Relaxed structures from a DFT study of Cl on Se's site in free-standing monolayer WSSe (Janus 2H)

They can include metastable forms and reference structures, such as a clean host or a free molecule. Learned potentials proposed many of the starting structures, and made any amorphous part.

A slab (ClS36Se35W36, charge -1, net moment 2 μB), relaxed in HSE06:
108
Lattice="19.3317 0 0 -9.6658 16.7417 0 0 0 19" pbc="T T F"
Cl 0.196 1.973 7.68
Se 3.238 1.85 8.004
Se 6.448 1.856 8.025
Se 9.671 1.86 8.037
Se 1.609 4.671 8.004
Se 4.836 4.653 8.013
Se 8.059 4.651 8.031
Se 11.283 4.651 8.043
Se -3.222 7.432 8.046
Se -0.009 7.435 8.035
Se 3.219 7.448 8.024
Se 6.445 7.446 8.031
Se 9.668 7.443 8.04
Se 12.889 7.439 8.046
Se -4.835 10.231 8.044
Se -1.614 10.229 8.039
Se 1.609 10.235 8.032
Se 4.835 10.238 8.037
Se 8.057 10.239 8.044
Se 11.275 10.236 8.047
Se -6.453 13.027 8.048
Se -3.227 13.022 8.04
Se 0 13.023 8.037
Se 3.227 13.028 8.042
Se -4.844 15.808 8.037
Se -1.61 15.81 8.033
Se 1.618 15.814 8.042
Se 12.902 1.861 8.051
Se 16.152 1.865 8.083
Se -1.616 4.611 8.07
Se 14.507 4.645 8.063
Se 6.451 13.035 8.052
Se 9.664 13.033 8.065
Se -8.093 15.829 8.072
Se 4.852 15.824 8.066
Se 8.08 15.847 8.084
W 1.575 2.771 9.639
W 3.214 0.008 9.726
W 6.442 -0.001 9.722
W 9.664 -0.001 9.729
W 12.885 0 9.744
W 4.83 2.794 9.705
W 8.052 2.79 9.723
W 11.276 2.79 9.735
W 0.002 5.572 9.724
W 3.223 5.577 9.705
W 6.441 5.58 9.717
W 9.664 5.58 9.73
W 12.886 5.582 9.742
W -4.832 8.373 9.738
W -1.613 8.372 9.734
W 1.607 8.371 9.721
W 4.83 8.37 9.723
W 8.053 8.371 9.73
W 11.277 8.372 9.736
W -6.443 11.163 9.739
W -3.221 11.163 9.734
W -0.001 11.161 9.729
W 3.219 11.162 9.729
W 6.442 11.163 9.736
W 9.665 11.161 9.744
W -4.834 13.952 9.736
W -1.612 13.952 9.729
W 1.61 13.952 9.733
W 4.831 13.95 9.745
W 16.118 0.006 9.773
W 14.497 2.786 9.757
W 17.683 2.814 9.838
W -3.219 5.59 9.755
W -8.046 13.951 9.757
W 8.049 13.954 9.759
W 9.667 16.699 9.84
S 0.012 1.868 11.245
S 3.183 1.891 11.21
S 6.431 1.863 11.242
S 1.617 4.604 11.21
S 4.825 4.647 11.237
S 8.047 4.649 11.248
S 3.216 7.43 11.241
S 6.438 7.436 11.248
S 9.658 1.86 11.254
S 12.875 1.859 11.272
S 16.078 1.859 11.319
S -1.606 4.691 11.303
S 11.27 4.65 11.261
S 14.495 4.656 11.273
S 0.007 7.435 11.25
S 9.662 7.439 11.257
S 12.887 7.444 11.264
S -3.222 7.455 11.271
S -4.83 10.233 11.262
S -1.608 10.233 11.258
S 1.609 10.227 11.252
S 4.827 10.225 11.254
S 8.05 10.227 11.262
S 11.278 10.229 11.265
S -6.432 13.016 11.272
S -3.22 13.024 11.259
S -0.003 13.021 11.256
S 3.215 13.017 11.261
S 6.435 13.012 11.273
S 9.667 13.017 11.274
S -8.019 15.798 11.305
S -4.835 15.822 11.252
S -1.616 15.814 11.253
S 1.602 15.81 11.261
S 4.823 15.807 11.276
S 8.036 15.787 11.32

A slab (ClS36Se35W36, charge -1), relaxed in HSE06:
108
Lattice="19.3317 0 0 -9.6658 16.7417 0 0 0 19" pbc="T T F"
Cl 0.334 2.051 7.507
Se 3.236 1.858 8.141
Se 1.617 4.663 8.141
Se 4.841 4.655 8.145
Se 16.179 1.829 8.209
Se 6.447 1.856 8.162
Se 9.675 1.856 8.177
Se 12.913 1.852 8.192
Se -1.606 4.552 8.212
Se 8.061 4.648 8.166
Se 11.285 4.643 8.173
Se 14.513 4.636 8.182
Se -3.214 7.418 8.169
Se -0.007 7.422 8.162
Se 3.22 7.444 8.162
Se 6.445 7.446 8.166
Se 9.668 7.442 8.167
Se 12.892 7.435 8.169
Se -4.834 10.23 8.168
Se -1.611 10.225 8.173
Se 1.61 10.231 8.175
Se 4.834 10.241 8.177
Se 8.053 10.241 8.173
Se 11.274 10.237 8.169
Se -6.459 13.039 8.169
Se -3.227 13.024 8.173
Se 0.003 13.023 8.18
Se 3.229 13.03 8.192
Se 6.45 13.047 8.192
Se 9.66 13.04 8.182
Se -4.853 15.814 8.162
Se -1.612 15.811 8.175
Se 1.623 15.813 8.192
Se 4.856 15.825 8.22
Se -8.137 15.864 8.211
Se 8.063 15.887 8.208
W 1.479 2.714 9.74
W 3.2 0.011 9.847
W 4.837 2.81 9.842
W -0.001 5.556 9.848
W 3.241 5.574 9.842
W 6.431 -0.001 9.857
W 9.663 -0.001 9.873
W 12.892 0 9.895
W 16.121 0.006 9.934
W 19.263 0.106 9.945
W 17.777 2.678 9.947
W 8.054 2.787 9.86
W 11.284 2.787 9.872
W 14.516 2.789 9.886
W 6.443 5.58 9.853
W 9.669 5.58 9.86
W 12.892 5.576 9.866
W 16.109 5.57 9.877
W -4.826 8.366 9.859
W -1.61 8.358 9.862
W 1.604 8.36 9.857
W 4.83 8.371 9.86
W 8.056 8.374 9.86
W 11.279 8.372 9.859
W -6.445 11.169 9.859
W -3.224 11.159 9.862
W -0.003 11.157 9.867
W 3.22 11.159 9.873
W 6.445 11.168 9.872
W 9.664 11.167 9.866
W 1.609 13.95 9.881
W -4.843 13.958 9.862
W -1.615 13.951 9.867
W 4.836 13.954 9.895
W 8.063 13.967 9.885
W 11.268 13.956 9.877
S 3.146 1.9 11.31
S 1.608 4.564 11.31
S 6.428 1.862 11.378
S 9.662 1.863 11.393
S 12.892 1.868 11.409
S -1.602 4.617 11.391
S 4.833 4.65 11.38
S 8.053 4.651 11.382
S 11.277 4.652 11.391
S 14.5 4.654 11.399
S -3.218 7.437 11.393
S 0.001 7.414 11.381
S 3.216 7.425 11.378
S 6.444 7.439 11.382
S 9.668 7.442 11.384
S 12.891 7.442 11.385
S -4.835 10.229 11.384
S -1.614 10.222 11.387
S 1.606 10.217 11.39
S 4.833 10.226 11.393
S 8.057 10.23 11.391
S 11.28 10.232 11.385
S -6.445 13.026 11.393
S -3.231 13.022 11.387
S -0.009 13.016 11.397
S 3.216 13.013 11.408
S 6.453 13.02 11.409
S 9.67 13.02 11.399
S -8.081 15.836 11.389
S -4.856 15.826 11.381
S -1.625 15.814 11.39
S 1.601 15.81 11.408
S 4.825 15.806 11.436
S 8.085 15.809 11.45
S 0.037 1.881 11.493
S 16.122 1.887 11.451

A slab (ClS36Se35W36, charge +1), relaxed in HSE06:
108
Lattice="19.3317 0 0 -9.6658 16.7417 0 0 0 19" pbc="T T F"
Se 3.217 1.863 7.889
Se 6.445 1.86 7.887
Se 9.666 1.86 7.889
Se 12.887 1.86 7.887
Se 16.115 1.863 7.89
Se -1.609 4.648 7.891
Se 1.609 4.649 7.891
Se 4.836 4.653 7.885
Se 8.056 4.651 7.885
Se 11.276 4.651 7.885
Se 14.496 4.653 7.885
Se -3.221 7.444 7.888
Se 0 7.434 7.896
Se 3.222 7.444 7.888
Se 6.444 7.442 7.885
Se 9.666 7.441 7.885
Se 12.888 7.442 7.885
Se -4.832 10.232 7.888
Se -1.61 10.231 7.892
Se 1.61 10.231 7.892
Se 4.832 10.233 7.888
Se 8.054 10.231 7.884
Se 11.278 10.231 7.884
Se -6.442 13.022 7.885
Se -3.222 13.024 7.891
Se 0 13.023 7.894
Se 3.223 13.024 7.891
Se 6.442 13.022 7.885
Se 9.666 13.019 7.882
Se -8.058 15.817 7.888
Se -4.841 15.818 7.894
Se -1.612 15.813 7.892
Se 1.613 15.813 7.892
Se 4.841 15.818 7.895
Se 8.058 15.817 7.888
Cl 0 1.862 8.018
W 3.205 0.011 9.588
W 6.44 0.005 9.585
W 9.666 0.002 9.585
W 12.892 0.005 9.585
W 16.127 0.011 9.588
W 1.617 2.796 9.596
W 4.831 2.792 9.579
W 8.054 2.793 9.582
W 11.278 2.793 9.582
W 14.501 2.792 9.579
W 17.715 2.795 9.596
W -3.221 5.58 9.58
W 0 5.564 9.59
W 3.222 5.58 9.58
W 6.445 5.582 9.58
W 9.666 5.582 9.58
W 12.887 5.582 9.58
W -4.834 8.37 9.582
W -1.612 8.368 9.586
W 1.613 8.368 9.586
W 4.835 8.37 9.582
W 8.055 8.372 9.579
W 11.277 8.372 9.579
W -6.446 11.162 9.58
W -3.223 11.162 9.585
W 0 11.161 9.587
W 3.223 11.162 9.585
W 6.447 11.162 9.58
W 9.666 11.16 9.578
W -8.057 13.954 9.576
W -4.838 13.954 9.584
W -1.613 13.954 9.587
W 1.613 13.954 9.587
W 4.838 13.954 9.584
W 8.057 13.954 9.576
W 9.666 16.736 9.595
S 0 1.861 11.115
S 3.22 1.876 11.117
S 6.442 1.866 11.109
S 9.666 1.864 11.109
S 12.89 1.866 11.109
S 16.112 1.876 11.117
S -1.623 4.643 11.118
S 1.623 4.643 11.118
S 4.835 4.653 11.106
S 8.055 4.653 11.108
S 11.276 4.653 11.108
S 14.497 4.653 11.107
S -3.225 7.439 11.11
S 0 7.434 11.111
S 3.226 7.439 11.11
S 6.446 7.442 11.108
S 9.666 7.442 11.106
S 12.886 7.442 11.108
S -4.836 10.231 11.108
S -1.613 10.23 11.112
S 1.613 10.23 11.112
S 4.836 10.231 11.108
S 8.057 10.231 11.106
S 11.275 10.231 11.106
S -6.449 13.022 11.107
S -3.226 13.023 11.111
S 0 13.023 11.112
S 3.226 13.023 11.111
S 6.45 13.022 11.107
S 9.666 13.02 11.104
S -8.069 15.806 11.116
S -4.841 15.817 11.108
S -1.613 15.816 11.111
S 1.614 15.816 11.112
S 4.842 15.817 11.109
S 8.07 15.806 11.116

A slab (ClS36Se35W36, net moment 1 μB), relaxed in HSE06:
108
Lattice="19.3317 0 0 -9.6658 16.7417 0 0 0 19" pbc="T T F"
Cl 0 2.044 7.819
Se 3.217 1.847 7.874
Se 16.115 1.847 7.875
Se 6.442 1.857 7.876
Se 9.666 1.86 7.876
Se 12.89 1.857 7.876
Se -1.618 4.666 7.87
Se 1.618 4.665 7.87
Se 4.835 4.655 7.871
Se 8.055 4.653 7.875
Se 11.277 4.653 7.876
Se 14.498 4.655 7.871
Se -3.223 7.45 7.88
Se 0 7.443 7.88
Se 3.224 7.45 7.879
Se 6.445 7.447 7.882
Se 9.666 7.446 7.885
Se 12.887 7.447 7.883
Se -4.836 10.237 7.891
Se -1.612 10.235 7.886
Se 1.612 10.235 7.886
Se 4.836 10.237 7.891
Se 8.058 10.238 7.897
Se 11.274 10.238 7.897
Se -6.454 13.028 7.905
Se -3.228 13.024 7.892
Se 0 13.022 7.887
Se 3.229 13.024 7.892
Se 6.454 13.028 7.905
Se 9.666 13.03 7.925
Se -8.091 15.831 7.943
Se -4.849 15.811 7.899
Se -1.614 15.81 7.881
Se 1.615 15.81 7.881
Se 4.849 15.811 7.899
Se 8.091 15.831 7.943
W -1.6 2.794 9.549
W 1.601 2.794 9.549
W 3.216 0.011 9.599
W 6.443 0.001 9.576
W 9.666 0.001 9.572
W 12.889 0.001 9.576
W 16.117 0.011 9.599
W 4.826 2.795 9.562
W 8.053 2.792 9.568
W 11.279 2.792 9.568
W 14.506 2.795 9.563
W -3.222 5.584 9.567
W 0 5.573 9.566
W 3.223 5.584 9.567
W 6.443 5.581 9.569
W 9.666 5.58 9.571
W 12.889 5.581 9.57
W -4.832 8.371 9.578
W -1.61 8.37 9.576
W 1.611 8.37 9.576
W 4.832 8.371 9.578
W 8.054 8.37 9.581
W 11.278 8.37 9.582
W -6.442 11.16 9.592
W -3.221 11.161 9.583
W 0 11.161 9.58
W 3.221 11.161 9.583
W 6.443 11.16 9.592
W 9.666 11.157 9.6
W -8.045 13.947 9.619
W 8.045 13.947 9.619
W -4.834 13.95 9.593
W -1.611 13.953 9.58
W 1.612 13.953 9.58
W 4.835 13.95 9.593
W 9.666 16.666 9.728
S 0 1.866 11.09
S 3.207 1.891 11.094
S 6.438 1.867 11.093
S 9.666 1.864 11.094
S 12.894 1.867 11.093
S 16.126 1.891 11.094
S -1.615 4.634 11.088
S 1.615 4.634 11.088
S 8.054 4.65 11.095
S 11.278 4.65 11.096
S 4.831 4.65 11.093
S 14.501 4.65 11.093
S -3.22 7.437 11.101
S 0 7.431 11.098
S 3.22 7.436 11.101
S 6.442 7.435 11.102
S 9.666 7.435 11.104
S 12.89 7.436 11.103
S -4.827 10.225 11.111
S -1.609 10.228 11.106
S 1.609 10.228 11.106
S 4.828 10.225 11.11
S 8.051 10.222 11.118
S 11.281 10.222 11.118
S -6.429 13.008 11.13
S -3.216 13.021 11.111
S 0 13.023 11.105
S 3.216 13.021 11.111
S 6.43 13.008 11.13
S 9.666 13.009 11.135
S -4.826 15.82 11.112
S -1.609 15.817 11.101
S 1.609 15.817 11.101
S 4.826 15.82 11.112
S -8.008 15.784 11.181
S 8.009 15.784 11.181

A slab (ClS36Se35W36, net moment 1 μB), relaxed in HSE06:
108
Lattice="19.3317 0 0 -9.6658 16.7417 0 0 0 19" pbc="T T F"
Cl 0.157 1.769 7.819
Se 3.237 1.86 7.87
Se 6.451 1.858 7.88
Se 9.671 1.861 7.892
Se 12.897 1.866 7.905
Se 16.144 1.883 7.943
Se -1.613 4.611 7.942
Se 8.06 4.649 7.883
Se 14.504 4.647 7.925
Se 1.596 4.654 7.874
Se 4.836 4.651 7.871
Se 11.283 4.65 7.898
Se -3.223 7.43 7.905
Se -0.01 7.429 7.899
Se 3.217 7.442 7.877
Se 6.445 7.441 7.876
Se 9.669 7.439 7.886
Se 12.891 7.435 7.898
Se -4.831 10.226 7.892
Se -1.613 10.225 7.893
Se 1.606 10.23 7.882
Se 4.831 10.232 7.877
Se 8.055 10.23 7.876
Se 11.28 10.227 7.883
Se -6.438 13.016 7.88
Se -3.221 13.02 7.887
Se -0.001 13.022 7.888
Se 3.22 13.026 7.882
Se 6.44 13.025 7.876
Se 9.667 13.018 7.871
Se -8.047 15.798 7.869
Se -4.832 15.811 7.88
Se -1.609 15.812 7.887
Se 1.615 15.817 7.893
Se 4.838 15.827 7.899
Se 8.044 15.822 7.874
W 0.007 0.008 9.548
W 1.606 2.78 9.548
W 3.214 0.005 9.566
W 6.441 0.001 9.576
W 9.664 0 9.584
W 12.886 0.003 9.594
W 16.121 0.001 9.598
W 4.835 2.79 9.567
W 8.053 2.791 9.579
W 11.274 2.79 9.593
W 14.489 2.785 9.619
W -3.222 5.592 9.619
W 0.005 5.571 9.599
W 3.221 5.573 9.563
W 6.443 5.58 9.57
W 9.663 5.581 9.583
W 12.883 5.584 9.601
W -4.835 8.374 9.593
W -1.614 8.371 9.594
W 1.61 8.371 9.577
W 4.832 8.369 9.569
W 8.053 8.372 9.572
W 11.275 8.373 9.583
W -6.445 11.163 9.579
W -3.223 11.163 9.584
W 0 11.161 9.581
W 3.221 11.162 9.573
W 6.445 11.163 9.569
W 9.665 11.162 9.57
W -8.054 13.95 9.567
W -4.835 13.953 9.576
W -1.612 13.952 9.581
W 1.611 13.952 9.581
W 4.833 13.952 9.576
W 8.061 13.956 9.562
W 17.656 2.829 9.728
S 0.004 1.858 11.09
S 3.207 1.873 11.087
S 6.437 1.862 11.101
S 9.657 1.86 11.111
S 12.869 1.855 11.131
S 1.629 4.622 11.094
S 4.83 4.65 11.093
S 8.048 4.652 11.104
S 11.266 4.652 11.119
S 14.488 4.657 11.136
S 0.009 7.444 11.112
S 3.223 7.433 11.094
S 6.441 7.441 11.097
S 9.659 7.445 11.105
S 12.881 7.45 11.119
S -3.227 7.46 11.131
S -4.837 10.239 11.111
S -1.61 10.237 11.112
S 1.615 10.231 11.102
S 4.835 10.23 11.095
S 8.053 10.234 11.096
S 11.272 10.236 11.103
S -6.448 13.026 11.101
S -3.225 13.026 11.107
S 0 13.022 11.106
S 3.224 13.018 11.102
S 6.452 13.024 11.093
S 9.665 13.024 11.093
S -8.073 15.818 11.087
S -4.843 15.817 11.099
S -1.616 15.812 11.107
S 1.607 15.808 11.112
S 4.836 15.803 11.112
S 8.088 15.81 11.094
S 16.062 1.835 11.18
S -1.613 4.706 11.181

A slab (ClS36Se35W36, charge -1, net moment 2 μB), relaxed in HSE06:
108
Lattice="19.3317 0 0 -9.6658 16.7417 0 0 0 19" pbc="T T F"
Cl 0.191 1.972 7.687
Se 3.237 1.85 7.998
Se 6.448 1.856 8.018
Se 9.672 1.86 8.03
Se 12.902 1.861 8.045
Se 1.609 4.67 7.998
Se 4.836 4.653 8.006
Se 8.059 4.651 8.025
Se 11.284 4.651 8.037
Se -3.223 7.432 8.04
Se -0.01 7.434 8.03
Se 3.219 7.448 8.018
Se 6.445 7.446 8.025
Se 9.668 7.443 8.034
Se 12.89 7.439 8.04
Se -4.835 10.231 8.038
Se -1.614 10.229 8.033
Se 1.609 10.234 8.026
Se 4.835 10.238 8.03
Se 8.057 10.239 8.037
Se 11.275 10.235 8.04
Se -6.453 13.027 8.04
Se -3.226 13.022 8.033
Se 0 13.023 8.031
Se 3.227 13.028 8.035
Se 6.45 13.035 8.045
Se -4.844 15.809 8.029
Se -1.61 15.81 8.026
Se 1.618 15.814 8.035
Se 16.151 1.866 8.076
Se -1.616 4.61 8.065
Se 14.507 4.645 8.058
Se 9.664 13.033 8.057
Se -8.093 15.829 8.064
Se 4.852 15.824 8.06
Se 8.078 15.846 8.076
W 1.577 2.772 9.636
W 3.214 0.008 9.719
W 6.442 -0.001 9.715
W 9.664 -0.001 9.722
W 12.885 0 9.738
W 4.829 2.794 9.699
W 8.052 2.79 9.716
W 11.276 2.79 9.73
W -3.219 5.591 9.75
W 0.002 5.572 9.719
W 3.222 5.577 9.699
W 6.441 5.58 9.711
W 9.664 5.58 9.724
W 12.886 5.582 9.737
W -4.832 8.373 9.732
W -1.613 8.371 9.728
W 1.607 8.371 9.715
W 4.83 8.37 9.716
W 8.053 8.371 9.724
W 11.277 8.372 9.73
W -6.443 11.163 9.732
W -3.221 11.163 9.727
W -0.001 11.161 9.722
W 3.219 11.161 9.722
W 6.442 11.163 9.729
W 9.665 11.161 9.737
W -8.046 13.951 9.749
W -4.834 13.952 9.728
W -1.612 13.952 9.722
W 1.609 13.952 9.726
W 4.83 13.95 9.738
W 16.117 0.006 9.767
W 14.497 2.786 9.752
W 17.683 2.813 9.833
W 8.049 13.954 9.751
W 9.665 16.7 9.832
S 0.012 1.868 11.24
S 3.185 1.89 11.205
S 6.431 1.863 11.235
S 9.657 1.86 11.247
S 1.617 4.605 11.205
S 4.825 4.647 11.23
S 8.047 4.649 11.242
S 0.007 7.435 11.245
S 3.216 7.43 11.235
S 6.438 7.436 11.242
S 1.609 10.227 11.246
S 4.827 10.225 11.247
S -0.003 13.021 11.249
S -4.835 15.822 11.244
S -1.616 15.814 11.246
S 12.875 1.859 11.266
S 16.078 1.858 11.313
S -1.606 4.69 11.297
S 11.27 4.65 11.255
S 14.494 4.656 11.267
S 9.661 7.439 11.251
S 12.886 7.445 11.259
S -3.222 7.455 11.265
S -4.83 10.234 11.256
S -1.609 10.233 11.252
S 8.05 10.227 11.255
S 11.278 10.23 11.258
S -6.433 13.017 11.265
S -3.22 13.024 11.252
S 3.215 13.016 11.255
S 6.435 13.012 11.266
S 9.667 13.017 11.267
S -8.019 15.798 11.297
S 1.602 15.809 11.255
S 4.823 15.807 11.269
S 8.036 15.787 11.313

A slab (ClS36Se35W36, charge +1), relaxed in rev-vdW-DF2:
108
Lattice="19.4273 0 0 -9.7137 16.8245 0 0 0 19" pbc="T T F"
Se 3.23 1.871 7.875
Se 6.474 1.869 7.868
Se 9.712 1.868 7.865
Se 12.951 1.868 7.863
Se 16.198 1.87 7.872
Se -1.616 4.666 7.873
Se 1.617 4.666 7.874
Se 4.858 4.675 7.864
Se 8.095 4.673 7.861
Se 11.332 4.673 7.86
Se 14.569 4.675 7.861
Se -3.237 7.479 7.865
Se 0 7.466 7.876
Se 3.237 7.477 7.867
Se 6.476 7.478 7.861
Se 9.714 7.478 7.859
Se 12.952 7.479 7.86
Se -4.856 10.283 7.866
Se -1.619 10.28 7.87
Se 1.618 10.279 7.87
Se 4.856 10.281 7.865
Se 8.094 10.281 7.861
Se 11.333 10.282 7.861
Se -6.475 13.088 7.867
Se -3.241 13.089 7.871
Se -0.001 13.086 7.871
Se 3.239 13.087 7.869
Se 6.476 13.085 7.865
Se 9.715 13.083 7.863
Se -8.098 15.897 7.875
Se -4.868 15.897 7.878
Se -1.623 15.891 7.871
Se 1.62 15.89 7.868
Se 4.867 15.894 7.874
Se 8.101 15.895 7.872
Cl 0.001 1.87 8.009
W 3.221 0.01 9.597
W 6.471 0.005 9.588
W 9.713 0.002 9.583
W 12.955 0.003 9.583
W 16.206 0.009 9.592
W 1.624 2.808 9.606
W 4.854 2.807 9.583
W 8.094 2.807 9.581
W 11.333 2.806 9.578
W 14.572 2.805 9.577
W 17.803 2.807 9.604
W 0 5.589 9.595
W 3.238 5.606 9.582
W 6.478 5.609 9.579
W 9.714 5.609 9.576
W 12.95 5.609 9.576
W 16.188 5.606 9.579
W -1.621 8.407 9.585
W 1.621 8.407 9.586
W 4.859 8.41 9.58
W 8.096 8.412 9.577
W 11.332 8.412 9.576
W 14.569 8.411 9.579
W -3.24 11.216 9.584
W 0 11.214 9.586
W 3.24 11.215 9.583
W 6.479 11.215 9.58
W 9.713 11.214 9.578
W 12.949 11.216 9.581
W -4.863 14.023 9.587
W -1.621 14.022 9.587
W 1.621 14.021 9.585
W 4.862 14.021 9.584
W 8.098 14.02 9.579
W 11.33 14.022 9.582
W 9.713 16.819 9.604
S -0.001 1.869 11.14
S 3.237 1.886 11.141
S 6.475 1.876 11.126
S 9.714 1.873 11.122
S 12.953 1.874 11.122
S 16.188 1.884 11.136
S -1.633 4.666 11.137
S 1.631 4.667 11.139
S 4.861 4.677 11.124
S 8.097 4.677 11.121
S 11.332 4.675 11.119
S 14.566 4.675 11.12
S -3.243 7.474 11.123
S -0.001 7.47 11.127
S 3.242 7.475 11.125
S 6.479 7.478 11.121
S 9.714 7.477 11.119
S 12.949 7.477 11.12
S -4.86 10.28 11.122
S -1.621 10.279 11.126
S 1.621 10.279 11.126
S 4.86 10.28 11.122
S 8.096 10.279 11.121
S 11.331 10.279 11.121
S -6.482 13.084 11.126
S -3.242 13.086 11.127
S 0 13.086 11.126
S 3.241 13.086 11.125
S 6.481 13.083 11.123
S 9.713 13.081 11.123
S -8.108 15.882 11.139
S -4.864 15.894 11.129
S -1.62 15.893 11.127
S 1.621 15.893 11.124
S 4.863 15.893 11.124
S 8.107 15.881 11.137

A slab (ClS36Se35W36, net moment 1 μB), relaxed in rev-vdW-DF2:
108
Lattice="19.4273 0 0 -9.7137 16.8245 0 0 0 19" pbc="T T F"
Cl 0 2.019 7.828
Se -1.621 4.681 7.844
Se 1.621 4.681 7.844
Se 4.856 4.675 7.848
Se 14.571 4.675 7.848
Se 3.23 1.859 7.852
Se 6.472 1.864 7.857
Se 9.714 1.868 7.857
Se 12.955 1.865 7.856
Se 16.198 1.859 7.852
Se 8.094 4.673 7.854
Se 11.333 4.673 7.854
Se -3.238 7.484 7.853
Se 0 7.477 7.856
Se 3.238 7.484 7.854
Se 6.476 7.481 7.857
Se 9.713 7.48 7.858
Se 12.951 7.481 7.857
Se -4.859 10.286 7.863
Se -1.619 10.285 7.862
Se 1.62 10.285 7.862
Se 4.859 10.287 7.864
Se 8.097 10.285 7.865
Se 11.33 10.285 7.865
Se -6.483 13.092 7.871
Se -3.244 13.09 7.867
Se 0 13.088 7.865
Se 3.244 13.09 7.868
Se 6.483 13.092 7.872
Se 9.714 13.09 7.885
Se -8.128 15.908 7.897
Se -4.878 15.893 7.877
Se -1.622 15.888 7.86
Se 1.622 15.888 7.86
Se 4.878 15.893 7.877
Se 8.128 15.908 7.897
W 3.215 0.006 9.596
W 6.473 0 9.577
W 9.714 0 9.573
W 12.954 0 9.577
W 16.213 0.007 9.596
W -1.605 2.81 9.555
W 1.605 2.809 9.555
W 4.847 2.808 9.563
W 8.091 2.805 9.57
W 11.336 2.805 9.569
W 14.581 2.808 9.563
W -3.236 5.61 9.564
W 0 5.597 9.565
W 3.236 5.61 9.565
W 6.474 5.608 9.568
W 9.714 5.607 9.57
W 12.953 5.608 9.568
W -4.857 8.412 9.573
W -1.619 8.41 9.573
W 1.619 8.41 9.573
W 4.857 8.412 9.574
W 8.094 8.411 9.575
W 11.333 8.411 9.575
W -6.477 11.216 9.582
W -3.238 11.217 9.579
W 0 11.216 9.578
W 3.238 11.217 9.579
W 6.477 11.216 9.583
W 9.714 11.211 9.587
W -8.09 14.017 9.601
W -4.862 14.02 9.587
W -1.621 14.022 9.579
W 1.621 14.023 9.579
W 4.862 14.02 9.588
W 8.09 14.017 9.601
W 9.714 16.784 9.684
S 0 1.877 11.111
S 3.219 1.896 11.111
S 6.466 1.875 11.109
S 9.714 1.872 11.11
S 12.961 1.876 11.109
S 16.208 1.896 11.11
S -1.623 4.659 11.107
S 1.623 4.659 11.107
S 4.853 4.673 11.107
S 8.093 4.673 11.11
S 11.335 4.673 11.11
S 14.575 4.674 11.106
S -3.237 7.473 11.112
S 0 7.468 11.11
S 3.237 7.473 11.113
S 6.474 7.474 11.114
S 9.714 7.473 11.114
S 12.953 7.474 11.113
S -4.856 10.277 11.119
S -1.618 10.278 11.117
S 1.618 10.278 11.118
S 4.856 10.277 11.119
S 8.093 10.274 11.124
S 11.334 10.274 11.123
S -6.47 13.076 11.134
S -3.237 13.086 11.123
S 0 13.087 11.119
S 3.237 13.086 11.123
S 6.47 13.076 11.134
S 9.714 13.075 11.135
S -4.86 15.897 11.123
S -1.619 15.894 11.118
S 1.619 15.894 11.118
S 4.86 15.898 11.123
S -8.08 15.865 11.172
S 8.08 15.866 11.172

A slab (ClS36Se35W36, charge -1), relaxed in rev-vdW-DF2:
108
Lattice="19.4273 0 0 -9.7137 16.8245 0 0 0 19" pbc="T T F"
Cl 0.001 2.152 7.591
Se 3.206 1.847 8.016
Se 16.221 1.848 8.015
Se 6.462 1.861 8.022
Se 9.714 1.866 8.023
Se 12.965 1.861 8.021
Se -1.629 4.657 8.012
Se 1.629 4.657 8.013
Se 4.855 4.675 8.005
Se 8.094 4.671 8.017
Se 11.334 4.671 8.016
Se 14.573 4.675 8.005
Se -3.235 7.481 8.013
Se 0 7.472 8.008
Se 3.235 7.48 8.013
Se 6.476 7.482 8.022
Se 9.714 7.482 8.023
Se 12.951 7.483 8.022
Se -4.86 10.29 8.033
Se -1.62 10.284 8.031
Se 1.619 10.284 8.03
Se 4.86 10.29 8.033
Se 8.097 10.293 8.037
Se 11.33 10.293 8.037
Se -6.491 13.107 8.05
Se -3.248 13.093 8.041
Se 0 13.088 8.035
Se 3.248 13.093 8.041
Se 6.491 13.106 8.049
Se -1.626 15.888 8.033
Se 1.626 15.888 8.032
Se 4.889 15.895 8.049
Se 9.714 13.104 8.064
Se -8.156 15.945 8.095
Se -4.889 15.895 8.051
Se 8.157 15.945 8.094
W 6.466 0 9.747
W 9.714 0.001 9.741
W 12.962 0 9.745
W -1.474 2.696 9.676
W 1.473 2.695 9.676
W 4.847 2.822 9.724
W 8.088 2.801 9.733
W 11.339 2.801 9.732
W 14.58 2.822 9.722
W -0.001 5.593 9.707
W 3.255 5.611 9.727
W 6.472 5.606 9.73
W 9.714 5.606 9.731
W 12.955 5.606 9.729
W 16.172 5.611 9.727
W -4.85 8.411 9.737
W -1.615 8.402 9.733
W 1.615 8.403 9.733
W 4.85 8.411 9.737
W 8.094 8.413 9.74
W 11.333 8.413 9.74
W -3.238 11.216 9.748
W 0 11.215 9.745
W 3.238 11.216 9.748
W -1.62 14.021 9.75
W 1.62 14.021 9.749
W 3.213 0.002 9.775
W 16.214 0.002 9.774
W -6.476 11.221 9.754
W 6.475 11.221 9.753
W 9.714 11.217 9.76
W -8.096 14.025 9.784
W -4.863 14.024 9.763
W 4.863 14.024 9.762
W 8.096 14.025 9.783
W -0.001 0.049 9.9
S 3.173 1.917 11.245
S 16.253 1.916 11.244
S -1.613 4.596 11.208
S 1.612 4.595 11.207
S 6.457 1.878 11.273
S 9.714 1.874 11.275
S 12.97 1.878 11.272
S 4.856 4.673 11.273
S 8.093 4.672 11.27
S 11.335 4.672 11.27
S 14.571 4.673 11.272
S 0 7.448 11.268
S -3.231 7.468 11.278
S 3.23 7.468 11.278
S 6.472 7.473 11.274
S 9.714 7.472 11.277
S 12.955 7.472 11.274
S -4.854 10.275 11.287
S -1.617 10.27 11.281
S 1.617 10.271 11.281
S 4.854 10.275 11.286
S 8.091 10.274 11.291
S 11.336 10.274 11.291
S -6.47 13.079 11.309
S -3.235 13.084 11.294
S 0 13.084 11.289
S 3.235 13.085 11.293
S 6.47 13.079 11.308
S 9.713 13.076 11.313
S -4.86 15.901 11.302
S -1.62 15.895 11.285
S 1.621 15.896 11.284
S 4.861 15.901 11.3
S -0.001 1.883 11.409
S -8.087 15.878 11.356
S 8.086 15.877 11.356
